Relaxed point defects in BaSi7P10 (P1)

Each is one defect in a periodic cell, named by the atoms that it adds and removes. Nearby atoms may have rearranged, and its site needn't be the most stable one. Unless it was free, the lattice is the bulk crystal's, which may come from another functional.

One P vacancy (Ba3P29Si21, charge +3), loosely relaxed in r2SCAN:
53
Lattice="-2.8246 -5.071 -7.6026 -7.4552 -2.7969 7.6208 -8.3735 7.8649 0.0056" pbc="T T T"
Si -5.959 -2.548 -6.32
P -8.101 -2.318 -5.676
P -4.857 -4.048 -4.954
Si -8.154 1.969 -4.868
Si -11.17 0.099 -4.207
Si -4.918 0.168 -4.24
P -10.31 2.188 -4.151
Si -8.112 -1.388 -3.653
P -13.255 0.486 -3.362
P -7.013 0.575 -3.416
Si -5.044 -3.048 -2.958
Si -11.115 -3.219 -2.871
P -3.879 -1.168 -2.756
P -10.157 -1.19 -2.682
Si -7.924 -4.727 -2.059
P -7.066 -2.641 -2.123
Si -10.258 2.898 -2.008
P -9.314 5.007 -2.033
P -10.109 -4.665 -1.349
P -6.146 3.292 -1.323
P -12.715 3.401 -1.28
P -3.117 1.519 -0.671
P -9.468 1.441 -0.622
P -14.634 2.264 -0.563
Ba -6.343 0.184 -0.066
Ba -0.123 -0.058 -0.027
Ba -12.38 -0.252 0.115
P -15.66 -1.368 0.632
P -3.476 -1.387 0.635
Si -10.083 -3.556 0.659
P -9.23 -1.541 0.674
Si -12.123 4.394 0.665
Si -6.121 4.417 0.663
P -12.286 -3.385 1.258
Si -9.367 2.486 1.314
P -8.344 4.514 1.251
Si -15.209 3.004 1.624
P -9.072 -5.212 1.823
P -11.566 2.694 1.965
P -8.24 0.991 2.661
Si -9.341 -0.997 2.789
Si -3.185 -0.942 2.794
P -14.406 1.122 2.758
Si -6.256 -2.905 3.29
P -5.3 -0.711 3.448
P -11.45 -0.578 3.465
Si -9.299 -4.394 3.936
Si -11.5 3.56 4.065
P -8.246 -2.42 4.247
Si -14.607 1.87 4.849
P -13.583 3.894 4.967
Si -11.434 0.247 5.62
P -10.382 2.265 5.555

One P vacancy (Ba3P29Si21, charge -3), loosely relaxed in r2SCAN:
53
Lattice="-2.8246 -5.071 -7.6026 -7.4552 -2.7969 7.6208 -8.3735 7.8649 0.0056" pbc="T T T"
Si -5.876 -2.482 -6.223
P -8.053 -2.371 -5.65
P -4.744 -3.949 -4.862
Si -8.16 1.883 -4.858
Si -11.109 0.161 -4.186
Si -4.897 0.119 -4.061
P -10.249 2.236 -4.11
Si -8.059 -1.491 -3.588
P -7.043 0.511 -3.404
P -13.193 0.497 -3.322
Si -11.16 -3.167 -2.823
Si -4.926 -3.013 -2.785
P -10.124 -1.179 -2.687
P -4.002 -1.07 -2.468
P -9.201 5.131 -2.321
P -7.055 -2.789 -2.04
Si -10.109 3.142 -1.968
Si -8.099 -4.803 -1.895
P -6.093 3.298 -1.352
P -10.243 -4.539 -1.275
P -12.304 3.372 -1.341
P -9.36 1.532 -0.629
P -3.061 1.584 -0.576
P -15.714 1.592 -0.441
Ba -6.201 -0.026 -0.064
Ba -12.504 0.068 0.075
P -15.679 -1.451 0.637
P -9.514 -1.291 0.583
P -3.115 -1.392 0.736
Si -6.111 4.349 0.679
Si -12.253 4.41 0.687
Si -10.029 -3.464 0.833
P -6.05 -3.319 1.247
Si -9.311 2.493 1.337
P -8.304 4.529 1.271
P -12.295 -3.277 1.374
Si -15.661 2.63 1.538
P -11.445 2.733 1.973
Si -9.345 -0.95 2.728
P -14.405 0.989 2.682
P -8.218 1.02 2.713
Si -3.102 -0.839 2.849
Si -9.128 -4.625 2.877
Si -6.141 -2.633 3.362
P -11.433 -0.59 3.55
P -5.227 -0.575 3.564
P -8.319 -2.642 3.889
Si -11.454 3.599 4.036
Si -14.578 1.855 4.762
P -13.541 3.872 4.886
P -10.402 2.339 5.584
Si -11.378 0.266 5.676
Ba -7.589 -2.925 7.332

One P vacancy (Ba3P29Si21, charge +1), relaxed in r2SCAN:
53
Lattice="-2.8246 -5.071 -7.6026 -7.4552 -2.7969 7.6208 -8.3735 7.8649 0.0056" pbc="T T T"
Si -5.929 -2.567 -6.296
P -8.075 -2.363 -5.663
P -4.798 -4.085 -4.957
Si -8.112 1.896 -4.727
Si -4.892 0.128 -4.199
Si -11.093 0.182 -4.131
P -10.126 2.211 -3.756
Si -8.019 -1.5 -3.603
P -13.214 0.46 -3.374
P -6.965 0.472 -3.325
Si -4.881 -3.203 -2.892
P -10.1 -1.206 -2.699
P -3.885 -1.201 -2.694
P -6.955 -2.775 -2.068
Si -8.02 -4.788 -1.991
P -9.124 5.182 -2.025
Si -10.101 3.13 -1.611
P -10.215 -4.557 -1.456
P -12.338 3.265 -1.3
P -6.157 3.334 -1.339
P -3.1 1.534 -0.663
P -15.543 1.563 -0.644
Ba -12.639 -0.088 0.027
Ba -6.12 -0.049 0.051
Si -10.201 -3.458 0.59
P -3.166 -1.489 0.647
P -9.452 -1.38 0.559
Si -12.416 4.372 0.686
Si -6.089 4.4 0.694
P -15.67 -1.386 0.762
Si -9.416 2.721 1.089
P -12.375 -3.335 1.27
P -6.204 -3.308 1.284
Si -15.587 2.527 1.327
P -8.269 4.693 1.263
P -9.362 -5.13 1.895
P -11.515 2.671 1.857
P -8.275 1.101 2.446
Si -9.39 -0.888 2.689
P -14.46 1.062 2.713
Si -3.15 -0.944 2.763
Si -6.154 -2.63 3.418
P -11.485 -0.589 3.485
P -5.251 -0.568 3.478
Si -11.426 3.549 3.94
Si -9.298 -4.284 3.982
P -8.257 -2.27 4.193
Si -8.333 1.913 4.592
Si -14.53 1.951 4.768
P -13.467 3.911 4.9
P -10.386 2.279 5.477
Si -11.435 0.243 5.628
Ba -7.48 -2.721 7.539

One P vacancy (Ba3P29Si21, charge -1), relaxed in r2SCAN:
53
Lattice="-2.8246 -5.071 -7.6026 -7.4552 -2.7969 7.6208 -8.3735 7.8649 0.0056" pbc="T T T"
Ba -2.839 -5.063 -7.587
Si -5.962 -2.536 -6.278
P -8.113 -2.331 -5.672
P -4.843 -4.047 -4.944
Si -8.159 1.886 -4.815
Si -11.111 0.151 -4.241
Si -4.926 0.159 -4.166
P -10.237 2.229 -4.056
Si -8.089 -1.475 -3.6
P -13.205 0.422 -3.413
P -7.024 0.497 -3.34
Si -4.931 -3.161 -2.882
Si -11.17 -3.174 -2.829
P -10.156 -1.152 -2.687
P -3.897 -1.175 -2.691
P -7.007 -2.733 -2.071
P -9.167 5.163 -2.088
Si -8.039 -4.766 -1.962
Si -10.094 3.074 -1.833
P -12.333 3.305 -1.396
P -6.202 3.329 -1.365
P -10.2 -4.517 -1.298
P -15.555 1.566 -0.639
P -3.147 1.56 -0.639
Ba -12.564 -0.009 0.002
Ba -6.251 0.007 0.119
P -3.207 -1.464 0.648
Si -12.313 4.319 0.647
Si -10.167 -3.431 0.705
P -15.583 -1.413 0.679
P -9.44 -1.352 0.692
Si -6.126 4.419 0.653
Si -9.162 2.418 0.955
P -8.296 4.58 1.217
P -12.368 -3.309 1.304
P -6.125 -3.333 1.269
Si -15.567 2.534 1.332
P -11.339 2.629 1.772
P -9.332 -5.109 1.954
P -14.46 1.041 2.687
P -8.227 1.051 2.74
Si -9.349 -0.854 2.835
Si -3.148 -0.947 2.773
Si -6.137 -2.631 3.408
P -11.487 -0.574 3.523
P -5.243 -0.56 3.493
Si -11.391 3.501 3.85
Si -9.273 -4.246 4.009
P -8.222 -2.266 4.249
Si -14.566 1.958 4.735
P -13.435 3.883 4.841
P -10.438 2.316 5.528
Si -11.474 0.274 5.65

One P vacancy (Ba3P29Si21, charge +2, atomic moments summing to 0.5 μB), relaxed in r2SCAN:
53
Lattice="-2.8246 -5.071 -7.6026 -7.4552 -2.7969 7.6208 -8.3735 7.8649 0.0056" pbc="T T T"
Si -5.96 -2.549 -6.314
P -8.098 -2.326 -5.668
P -4.866 -4.075 -4.972
Si -8.136 1.945 -4.868
Si -11.13 0.125 -4.193
Si -4.924 0.159 -4.218
P -10.256 2.207 -4.149
Si -8.074 -1.44 -3.618
P -13.231 0.484 -3.377
P -7.011 0.547 -3.403
Si -11.148 -3.188 -2.869
Si -4.977 -3.142 -2.927
P -10.134 -1.19 -2.672
P -3.936 -1.18 -2.706
P -7.029 -2.738 -2.098
Si -8.042 -4.767 -2.023
Si -10.178 3.007 -2.017
P -9.211 5.072 -2.039
P -12.411 3.296 -1.402
P -10.204 -4.621 -1.338
P -6.137 3.302 -1.333
P -9.363 1.502 -0.655
P -3.111 1.536 -0.672
P -15.062 2.09 -0.474
Ba -6.324 0.165 -0.063
Ba -0.09 -0.034 0
Ba -12.361 -0.118 0.073
Si -11.968 4.347 0.523
P -15.612 -1.381 0.628
P -3.47 -1.417 0.631
Si -10.141 -3.532 0.688
P -9.25 -1.531 0.681
Si -6.102 4.418 0.663
P -12.337 -3.352 1.27
Si -9.331 2.491 1.3
P -8.313 4.528 1.27
Si -15.403 2.913 1.626
P -9.243 -5.19 1.937
P -11.524 2.709 1.934
P -8.234 1.001 2.672
P -14.413 1.114 2.728
Si -9.352 -0.974 2.795
Si -3.204 -0.966 2.792
Si -6.297 -2.92 3.236
P -5.325 -0.73 3.44
P -11.463 -0.581 3.478
Si -9.34 -4.329 4.018
Si -11.48 3.582 4.02
P -8.25 -2.374 4.258
Si -14.554 1.899 4.817
P -13.56 3.921 4.906
P -10.404 2.3 5.541
Si -11.431 0.264 5.624

One P vacancy (Ba3P29Si21, charge -2, atomic moments summing to 0.4 μB), relaxed in r2SCAN:
53
Lattice="-2.8246 -5.071 -7.6026 -7.4552 -2.7969 7.6208 -8.3735 7.8649 0.0056" pbc="T T T"
Si -5.911 -2.501 -6.242
P -8.073 -2.381 -5.648
P -4.771 -3.963 -4.885
Si -8.155 1.873 -4.851
Si -11.12 0.148 -4.199
Si -4.913 0.126 -4.09
P -10.252 2.221 -4.12
Si -8.062 -1.498 -3.586
P -7.043 0.501 -3.391
P -13.194 0.5 -3.33
Si -11.164 -3.174 -2.804
Si -4.919 -3.027 -2.817
P -10.128 -1.182 -2.69
P -3.884 -1.113 -2.618
P -9.237 5.156 -2.406
P -7.028 -2.759 -2.027
Si -10.152 3.128 -1.994
Si -8.076 -4.778 -1.857
P -6.132 3.301 -1.352
P -12.336 3.352 -1.358
P -10.235 -4.552 -1.24
P -9.349 1.554 -0.643
P -3.094 1.583 -0.604
P -15.709 1.591 -0.419
Ba -6.194 -0.012 -0.069
Ba -12.494 0.061 0.059
P -15.667 -1.455 0.644
P -9.49 -1.377 0.621
P -3.155 -1.401 0.714
Si -6.108 4.349 0.679
Si -12.27 4.393 0.671
Si -10.123 -3.501 0.9
P -6.063 -3.316 1.262
Si -9.319 2.496 1.338
P -8.303 4.522 1.258
P -12.361 -3.277 1.35
Si -15.596 2.595 1.569
P -11.457 2.724 1.964
P -14.377 0.969 2.693
P -8.22 1.02 2.721
Si -9.361 -0.933 2.751
Si -3.106 -0.857 2.831
Si -8.989 -4.528 2.992
Si -6.101 -2.609 3.377
P -11.456 -0.584 3.542
P -5.209 -0.547 3.593
P -8.267 -2.546 3.967
Si -11.443 3.599 4.027
Si -14.567 1.874 4.745
P -13.523 3.882 4.896
P -10.408 2.341 5.588
Si -11.411 0.283 5.666
Ba -7.593 -2.915 7.349

One Ba vacancy (Ba2P30Si21, charge -1, atomic moments summing to 0.5 μB), relaxed in r2SCAN:
53
Lattice="-2.8246 -5.071 -7.6026 -7.4552 -2.7969 7.6208 -8.3735 7.8649 0.0056" pbc="T T T"
Si -5.926 -2.564 -6.323
P -8.076 -2.323 -5.694
P -4.816 -4.052 -4.958
Si -8.137 1.899 -4.802
Si -11.132 0.174 -4.246
Si -4.905 0.152 -4.209
P -10.257 2.253 -4.14
Si -8.063 -1.481 -3.614
P -13.215 0.484 -3.399
P -6.991 0.494 -3.363
Si -11.14 -3.163 -2.882
Si -4.97 -3.161 -2.912
P -10.136 -1.157 -2.729
P -3.914 -1.181 -2.713
P -7.026 -2.755 -2.056
Si -8.067 -4.797 -1.98
Si -10.189 3.077 -1.999
P -9.196 5.133 -2.026
P -10.241 -4.598 -1.367
P -12.39 3.317 -1.374
P -6.142 3.34 -1.38
P -9.32 1.558 -0.66
P -3.086 1.559 -0.694
P -15.381 1.629 -0.614
Ba -12.333 -0.011 0.012
Ba -6.189 0.039 0.011
P -9.382 -1.497 0.648
P -3.189 -1.456 0.611
Si -6.128 4.418 0.641
Si -10.171 -3.55 0.679
P -15.479 -1.434 0.691
Si -12.35 4.378 0.674
P -8.324 4.58 1.217
P -12.359 -3.333 1.268
P -6.151 -3.337 1.31
Si -9.305 2.538 1.306
Si -15.583 2.523 1.399
P -11.462 2.702 1.915
P -9.373 -5.238 1.958
Si -3.147 -0.928 2.727
P -14.433 1.046 2.723
P -8.233 1.01 2.655
Si -9.352 -0.966 2.775
Si -6.162 -2.637 3.455
P -11.465 -0.578 3.483
P -5.246 -0.575 3.488
Si -9.287 -4.285 3.999
Si -11.455 3.576 3.973
P -8.251 -2.299 4.285
Si -14.582 1.959 4.78
P -13.486 3.916 4.949
P -10.395 2.319 5.52
Si -11.427 0.28 5.636

One Si vacancy (Ba3P30Si20, charge -4), loosely relaxed in r2SCAN:
53
Lattice="-2.8246 -5.071 -7.6026 -7.4552 -2.7969 7.6208 -8.3735 7.8649 0.0056" pbc="T T T"
Si -5.921 -2.509 -6.246
P -8.094 -2.347 -5.688
P -4.822 -3.988 -4.877
Si -8.184 1.891 -4.893
Si -11.112 0.158 -4.204
Si -4.872 0.107 -4.08
P -10.264 2.234 -4.102
Si -8.059 -1.468 -3.623
P -7.033 0.527 -3.451
P -13.194 0.485 -3.344
Si -11.145 -3.159 -2.898
Si -4.938 -3.04 -2.81
P -10.12 -1.171 -2.698
P -3.985 -1.112 -2.523
P -9.177 5.167 -2.201
P -7.07 -2.789 -2.093
Si -8.092 -4.813 -2.013
Si -10.098 3.194 -1.961
P -10.246 -4.533 -1.361
P -12.321 3.343 -1.364
P -6.108 3.303 -1.411
P -15.469 1.599 -0.713
P -9.363 1.55 -0.649
P -3.078 1.581 -0.602
Ba -6.2 -0.055 -0.075
Ba -12.386 0.03 0.079
P -15.644 -1.442 0.604
Si -6.124 4.371 0.615
P -9.406 -1.491 0.71
P -3.141 -1.43 0.696
Si -12.335 4.39 0.67
Si -10.11 -3.596 0.754
P -8.303 4.561 1.25
P -6.14 -3.345 1.26
Si -15.677 2.513 1.291
Si -9.328 2.533 1.303
P -12.311 -3.312 1.356
P -11.464 2.733 1.944
P -9.352 -5.216 1.995
P -14.466 1.018 2.624
P -8.254 1.038 2.65
Si -3.132 -0.879 2.809
Si -9.274 -1.009 2.857
Si -6.223 -2.612 3.401
P -11.419 -0.597 3.522
P -5.244 -0.583 3.462
Si -11.465 3.593 4.008
P -8.219 -2.355 4.238
Si -14.631 1.891 4.735
P -13.541 3.872 4.859
P -10.385 2.331 5.543
Si -11.392 0.266 5.644
Ba -7.455 -2.686 7.477

One Si vacancy (Ba3P30Si20, charge -2), loosely relaxed in r2SCAN:
53
Lattice="-2.8246 -5.071 -7.6026 -7.4552 -2.7969 7.6208 -8.3735 7.8649 0.0056" pbc="T T T"
Si -5.883 -2.519 -6.269
P -8.052 -2.386 -5.687
P -4.768 -3.979 -4.896
Si -8.188 1.879 -4.898
Si -11.111 0.142 -4.205
Si -4.904 0.11 -4.088
P -10.257 2.219 -4.111
Si -8.052 -1.5 -3.627
P -13.199 0.485 -3.35
P -7.05 0.511 -3.446
Si -11.17 -3.172 -2.827
Si -4.901 -3.03 -2.825
P -10.115 -1.194 -2.711
P -3.953 -1.09 -2.544
P -9.21 5.11 -2.291
P -7.031 -2.787 -2.076
Si -10.106 3.126 -1.968
Si -8.08 -4.792 -1.934
P -12.315 3.333 -1.378
P -6.109 3.279 -1.386
P -10.231 -4.577 -1.293
P -9.367 1.502 -0.637
P -3.057 1.569 -0.631
P -15.731 1.574 -0.484
Ba -0.164 -0.22 -0.301
Ba -6.182 -0.007 -0.126
Ba -12.533 0.069 0.045
P -9.503 -1.288 0.52
P -15.68 -1.467 0.602
Si -6.112 4.333 0.646
Si -12.24 4.371 0.642
P -3.151 -1.414 0.701
Si -10.096 -3.401 0.759
P -6.039 -3.306 1.197
P -12.312 -3.297 1.348
Si -9.31 2.473 1.329
P -8.301 4.503 1.258
Si -15.587 2.634 1.443
P -11.451 2.705 1.952
P -9.056 -4.496 2.574
Si -9.388 -0.951 2.675
P -14.457 1.016 2.658
P -8.212 0.99 2.713
Si -3.116 -0.871 2.816
Si -6.12 -2.654 3.318
P -11.466 -0.593 3.511
P -5.249 -0.577 3.529
P -8.357 -2.727 3.764
Si -11.455 3.588 4.011
Si -14.606 1.855 4.759
P -13.547 3.864 4.858
Si -11.392 0.263 5.642
P -10.41 2.332 5.573

One Si vacancy (Ba3P30Si20, charge -1, atomic moments summing to 0.5 μB), loosely relaxed in r2SCAN:
53
Lattice="-2.8246 -5.071 -7.6026 -7.4552 -2.7969 7.6208 -8.3735 7.8649 0.0056" pbc="T T T"
Si -5.913 -2.529 -6.276
P -8.073 -2.389 -5.682
P -4.783 -3.978 -4.907
Si -8.167 1.863 -4.896
Si -11.133 0.141 -4.239
P -10.261 2.213 -4.171
Si -4.917 0.113 -4.091
Si -8.067 -1.503 -3.623
P -13.202 0.484 -3.36
P -7.054 0.501 -3.43
Si -11.176 -3.181 -2.84
Si -4.92 -3.031 -2.84
P -10.138 -1.192 -2.733
P -3.913 -1.109 -2.596
P -9.247 5.138 -2.424
P -7.033 -2.761 -2.059
Si -10.167 3.089 -2.033
Si -8.076 -4.773 -1.903
P -12.346 3.332 -1.388
P -6.13 3.287 -1.389
P -10.24 -4.588 -1.292
P -9.348 1.525 -0.675
P -3.086 1.576 -0.647
P -15.747 1.593 -0.438
Ba -0.163 -0.146 -0.287
Ba -6.174 -0.002 -0.118
Ba -12.508 0.033 0.027
P -15.663 -1.471 0.6
P -9.449 -1.396 0.562
Si -6.112 4.335 0.644
Si -12.252 4.372 0.637
P -3.155 -1.416 0.684
Si -10.152 -3.471 0.807
P -6.046 -3.289 1.218
P -8.312 4.502 1.216
P -12.349 -3.305 1.348
Si -9.323 2.474 1.306
Si -15.552 2.631 1.5
P -11.462 2.7 1.935
Si -9.392 -0.949 2.702
P -14.418 0.992 2.656
P -8.217 0.987 2.692
P -8.944 -4.506 2.831
Si -3.111 -0.876 2.803
Si -6.084 -2.624 3.34
P -11.478 -0.593 3.494
P -5.222 -0.553 3.555
P -8.295 -2.637 3.861
Si -11.444 3.583 3.996
Si -14.568 1.867 4.722
P -13.524 3.875 4.87
Si -11.409 0.273 5.623
P -10.412 2.329 5.562

One interstitial P atom (Ba3P31Si21, charge +1), loosely relaxed in r2SCAN:
55
Lattice="-2.8246 -5.071 -7.6026 -7.4552 -2.7969 7.6208 -8.3735 7.8649 0.0056" pbc="T T T"
Si -5.987 -2.526 -6.248
P -8.119 -2.336 -5.595
P -4.879 -4.034 -4.911
Si -8.047 1.936 -4.712
Si -4.911 0.144 -4.156
Si -11.108 0.188 -4.184
P -10.212 2.25 -4.13
Si -8.071 -1.475 -3.53
P -13.199 0.509 -3.354
P -6.974 0.466 -3.261
Si -11.156 -3.164 -2.869
Si -4.953 -3.146 -2.854
P -10.151 -1.164 -2.67
P -3.87 -1.186 -2.693
P -9.181 5.126 -2.115
Si -8.064 -4.81 -1.959
P -7.018 -2.765 -1.998
Si -10.175 3.084 -1.987
P -12.36 3.309 -1.367
P -6.166 3.357 -1.368
P -10.237 -4.6 -1.335
P -9.278 1.6 -0.65
P -15.248 1.645 -0.564
P -3.304 1.606 -0.627
Ba -0.728 -0.059 -0.227
Ba -12.239 0.029 0.006
Ba -6.282 0.025 0.056
P -16.482 0.155 0.478
P -9.381 -1.478 0.632
Si -10.171 -3.523 0.694
P -3.345 -1.447 0.711
Si -12.381 4.342 0.689
Si -6.116 4.356 0.677
P -15.208 -1.575 0.804
P -12.356 -3.337 1.315
P -6.173 -3.295 1.302
Si -9.31 2.588 1.304
P -8.297 4.644 1.256
Si -15.519 2.526 1.462
P -9.354 -5.25 1.891
P -11.453 2.721 1.946
Si -9.396 -0.915 2.745
P -8.244 1.046 2.662
Si -3.187 -0.917 2.821
P -14.345 1.079 2.766
Si -6.146 -2.615 3.43
P -11.497 -0.571 3.49
P -5.286 -0.547 3.529
Si -9.312 -4.32 3.919
Si -11.43 3.607 3.998
P -8.272 -2.325 4.171
Si -14.528 1.991 4.789
P -13.474 3.962 4.939
Si -11.468 0.337 5.612
P -10.399 2.337 5.555

One interstitial P atom (Ba3P31Si21, charge +3), loosely relaxed in r2SCAN:
55
Lattice="-2.8246 -5.071 -7.6026 -7.4552 -2.7969 7.6208 -8.3735 7.8649 0.0056" pbc="T T T"
Si -5.983 -2.637 -6.197
P -4.779 -4.04 -4.883
Si -8.145 1.845 -4.848
Si -11.128 0.126 -4.201
Si -4.997 0.181 -4.21
P -10.257 2.205 -4.157
Si -8.106 -1.551 -3.659
P -7.066 0.437 -3.363
P -13.225 0.458 -3.388
Si -11.202 -3.168 -2.842
Si -5.014 -3.166 -2.802
P -3.832 -1.183 -2.785
P -10.139 -1.199 -2.691
Si -8.035 -4.807 -1.996
P -7.071 -2.73 -2.042
Si -10.229 3.095 -2.038
P -9.15 5.099 -2.046
P -10.219 -4.592 -1.38
P -6.193 3.226 -1.356
P -12.391 3.291 -1.387
P -3.99 -0.301 -0.707
P -15.5 1.56 -0.669
P -9.525 1.568 -0.651
P -2.802 1.603 -0.708
Ba -18.374 -0.041 0.011
Ba -12.516 0.011 0.003
Ba -6.949 0.007 0.035
Si -10.211 -3.586 0.683
P -15.538 -1.55 0.672
P -2.805 -1.617 0.672
P -9.605 -1.497 0.679
Si -12.379 4.298 0.651
Si -6.116 4.303 0.667
P -6.172 -3.26 1.239
P -12.391 -3.436 1.309
Si -15.519 2.528 1.298
Si -9.405 2.526 1.329
P -8.302 4.502 1.269
P -9.291 -5.205 1.942
P -5.334 2.565 1.896
P -11.538 2.697 1.971
P -14.447 1.01 2.673
P -8.341 1.022 2.711
Si -9.429 -0.956 2.789
Si -3.144 -0.896 2.831
Si -6.138 -2.639 3.402
P -5.275 -0.555 3.43
P -11.529 -0.58 3.485
Si -9.162 -4.296 3.97
Si -11.498 3.563 4.034
P -8.223 -2.289 4.236
Si -14.544 1.88 4.739
P -13.55 3.891 4.937
Si -11.5 0.257 5.594
P -10.445 2.279 5.599

One interstitial P atom (Ba3P31Si21, charge -1), loosely relaxed in r2SCAN:
55
Lattice="-2.8246 -5.071 -7.6026 -7.4552 -2.7969 7.6208 -8.3735 7.8649 0.0056" pbc="T T T"
Si -5.897 -2.524 -6.297
P -8.059 -2.372 -5.723
Si -7.986 1.753 -5.212
P -4.803 -4.03 -4.905
P -10.178 2.012 -4.78
Si -11.149 0.081 -4.27
Si -4.862 0.144 -4.214
Si -8.051 -1.473 -3.675
P -6.998 0.51 -3.51
P -9.744 3.668 -3.497
P -13.203 0.489 -3.363
Si -11.161 -3.134 -2.87
Si -4.916 -3.124 -2.841
P -3.889 -1.158 -2.667
P -10.106 -1.147 -2.717
P -7.012 -2.706 -2.098
Si -8.02 -4.745 -2.006
P -6.216 3.201 -1.464
P -9.067 5.517 -1.52
P -10.178 -4.488 -1.366
Si -10.16 3.484 -1.401
P -12.398 3.377 -1.224
P -15.501 1.615 -0.685
P -3.1 1.585 -0.669
P -9.376 1.576 -0.624
Ba -10.181 -7.545 -0.056
Ba -6.173 0.024 -0.014
Ba -12.381 0.072 -0.026
P -15.436 -1.603 0.313
Si -6.106 4.308 0.526
P -9.359 -1.335 0.639
Si -10.093 -3.405 0.655
P -3.161 -1.433 0.683
Si -12.389 4.419 0.773
P -8.307 4.411 1.231
P -12.292 -3.306 1.267
P -6.182 -3.266 1.312
Si -15.528 2.55 1.303
Si -9.323 2.43 1.381
P -9.279 -5.046 1.974
P -11.475 2.717 1.982
P -14.396 0.991 2.545
P -8.19 0.999 2.713
Si -9.333 -0.944 2.795
Si -3.139 -0.906 2.793
Si -6.176 -2.66 3.466
P -11.449 -0.572 3.474
P -5.253 -0.588 3.495
Si -11.503 3.585 4.032
Si -9.238 -4.389 4.159
P -8.257 -2.314 4.263
Si -14.883 1.737 4.705
P -13.619 3.744 4.869
P -10.404 2.326 5.548
Si -11.458 0.29 5.609

One interstitial P atom (Ba3P31Si21, charge -3), relaxed in r2SCAN:
55
Lattice="-2.8246 -5.071 -7.6026 -7.4552 -2.7969 7.6208 -8.3735 7.8649 0.0056" pbc="T T T"
Si -6.013 -2.529 -6.32
P -8.161 -2.353 -5.685
P -4.924 -4.026 -4.969
Si -8.239 1.876 -4.858
P -10.384 2.385 -4.347
Si -4.985 0.135 -4.223
Si -11.123 0.256 -4.202
Si -8.119 -1.504 -3.613
P -13.251 0.456 -3.405
P -7.095 0.48 -3.367
Si -11.184 -3.24 -2.914
Si -4.974 -3.173 -2.89
P -10.2 -1.244 -2.774
P -3.937 -1.199 -2.749
P -7.053 -2.769 -2.078
Si -10.229 2.954 -2.144
P -9.208 5 -2.075
Si -8.065 -4.817 -1.977
P -10.235 -4.611 -1.356
P -12.38 3.286 -1.406
P -6.129 3.314 -1.395
P -9.695 0.987 -1.315
P -3.142 1.522 -0.659
P -15.554 1.531 -0.649
P -8.559 2.417 -0.212
Ba -12.523 -0.054 0.016
Ba -6.289 0.056 0.032
P -15.59 -1.47 0.649
P -9.453 -1.467 0.644
P -3.227 -1.451 0.634
Si -12.342 4.343 0.638
Si -10.209 -3.522 0.66
Si -6.218 4.405 0.659
P -12.406 -3.311 1.239
P -6.173 -3.319 1.241
Si -15.586 2.512 1.313
P -8.386 4.806 1.268
Si -9.306 2.758 1.798
P -9.377 -5.201 1.904
P -11.54 2.646 1.882
P -8.278 0.885 2.707
P -14.483 1.01 2.66
Si -9.421 -1.023 2.783
Si -3.196 -0.934 2.763
Si -6.184 -2.663 3.389
P -11.517 -0.611 3.489
P -5.313 -0.58 3.464
Si -11.438 3.534 3.931
Si -9.323 -4.386 3.984
P -8.286 -2.403 4.205
Si -14.577 1.885 4.733
P -13.533 3.867 4.884
P -10.41 2.292 5.484
Si -11.418 0.276 5.621
Ba -7.455 -2.759 7.577

One interstitial P atom (Ba3P31Si21, charge +2, atomic moments summing to 0.5 μB), loosely relaxed in r2SCAN:
55
Lattice="-2.8246 -5.071 -7.6026 -7.4552 -2.7969 7.6208 -8.3735 7.8649 0.0056" pbc="T T T"
Si -6 -2.505 -6.243
P -8.13 -2.307 -5.601
P -4.924 -4.017 -4.88
Si -8.084 1.923 -4.69
Si -11.115 0.194 -4.178
Si -4.894 0.163 -4.16
P -10.234 2.27 -4.14
Si -8.081 -1.462 -3.529
P -13.203 0.516 -3.344
P -6.968 0.485 -3.288
Si -11.145 -3.16 -2.852
Si -4.961 -3.129 -2.828
P -3.884 -1.167 -2.673
P -10.152 -1.149 -2.655
P -9.195 5.156 -2.057
Si -8.07 -4.793 -1.958
P -7.028 -2.755 -1.981
Si -10.172 3.097 -1.981
P -12.356 3.313 -1.361
P -6.163 3.361 -1.366
P -10.236 -4.604 -1.318
P -9.262 1.601 -0.663
P -3.319 1.624 -0.623
P -15.193 1.678 -0.579
P -16.44 -0.076 -0.193
Ba -0.794 0.011 -0.055
Ba -12.167 0.004 0.018
Ba -6.282 0.052 0.054
Si -10.164 -3.532 0.709
P -9.329 -1.506 0.675
P -3.385 -1.466 0.723
Si -12.373 4.312 0.706
Si -6.13 4.373 0.671
P -15.197 -1.56 0.806
P -12.346 -3.329 1.321
P -6.17 -3.339 1.321
Si -9.287 2.579 1.299
P -8.307 4.655 1.26
Si -15.551 2.52 1.477
P -9.37 -5.268 1.924
P -11.425 2.694 1.946
P -8.223 1.05 2.679
Si -9.372 -0.915 2.78
Si -3.199 -0.92 2.829
P -14.373 1.058 2.77
Si -6.176 -2.604 3.445
P -11.481 -0.555 3.488
P -5.29 -0.544 3.536
Si -9.317 -4.313 3.959
Si -11.382 3.596 3.98
P -8.276 -2.324 4.238
Si -14.572 1.978 4.81
P -13.448 3.927 4.879
Si -11.464 0.353 5.605
P -10.386 2.346 5.571
